Relaxed crystal structures

Ca2FeOsO6 (P21/c), relaxed in r2SCAN+U:
{"group": "P2_1/c", "cell": {"a": 5.371, "b": 5.527, "c": 9.36, "beta": 125.02}, "sites": [["Ca", "4e", 0.2365, 0.0535, 0.7493], ["Fe", "2a", 0, 0, 0], ["Os", "2d", 0.5, 0, 0.5], ["O", "4e", 0.1599, 0.2005, 0.4539], ["O", "4e", 0.2557, 0.7085, 0.4522], ["O", "4e", 0.344, 0.0264, 0.2536]]}

Fe8O11 (C2), relaxed in r2SCAN+U:
{"group": "C2", "cell": {"a": 8.213, "b": 8.642, "c": 6.595, "beta": 106.58}, "sites": [["Fe", "2a", 0, 0.992, 0], ["Fe", "4c", 0.3353, -0.0653, 0.3218], ["Fe", "4c", 0.0941, 0.6926, 0.3411], ["Fe", "4c", 0.1861, 0.3198, 0.1771], ["Fe", "2b", 0, 0.0774, 0.5], ["O", "2a", 0, 0.2078, 0], ["O", "4c", 0.2294, -0.0708, 0.0114], ["O", "4c", 0.0837, -0.0528, 0.3168], ["O", "4c", 0.3491, 0.1749, 0.3198], ["O", "4c", 0.8297, 0.2089, 0.3486], ["O", "4c", 0.0863, 0.4454, 0.3452]]}
